Relaxed crystal structures

CsAgSe (Pnma), relaxed in r2SCAN+rVV10:
{"group": "Pnma", "cell": {"a": 11.178, "b": 5.981, "c": 7.335}, "sites": [["Cs", "4c", 0.1825, 0.25, 0.4354], ["Ag", "4a", 0, 0, 0], ["Se", "4c", 0.4382, 0.25, 0.7511]]}

CsNbSe3 (P63mc), relaxed in r2SCAN+rVV10:
{"group": "P6_3mc", "cell": {"a": 7.539, "c": 6.156}, "sites": [["Cs", "2b", "1/3", "2/3", 0.75], ["Nb", "2a", 0, 0, 0.0539], ["Se", "6c", 0.1615, 0.8385, 0.2534]]}

CsPaSe3 (P63/mmc), relaxed in r2SCAN+rVV10:
{"group": "P6_3/mmc", "cell": {"a": 7.815, "c": 13.366}, "sites": [["Cs", "2a", 0, 0, 0], ["Cs", "2d", "1/3", "2/3", 0.75], ["Pa", "4f", "1/3", "2/3", 0.1152], ["Se", "6g", 0.5, 0, 0], ["Se", "6h", 0.1765, 0.353, 0.25]]}
